Relaxed crystal structures

LiNb2O5 (P-1), relaxed in r2SCAN:
{"group": "P-1", "cell": {"a": 5.02, "b": 5.572, "c": 6.888, "alpha": 76.49, "beta": 69.87, "gamma": 90.31}, "sites": [["Li", "2i", 0.7504, 0.8299, 0.5454], ["Nb", "2i", 0.9022, 0.2996, 0.1716], ["Nb", "2i", 0.3741, 0.7724, 0.2382], ["O", "2i", 0.7549, 0.6532, 0.1028], ["O", "2i", 0.8385, 0.5248, 0.7139], ["O", "2i", 0.9311, 0.0117, 0.7149], ["O", "2i", 0.3653, 0.8673, 0.907], ["O", "2i", 0.3922, 0.7594, 0.5075]]}
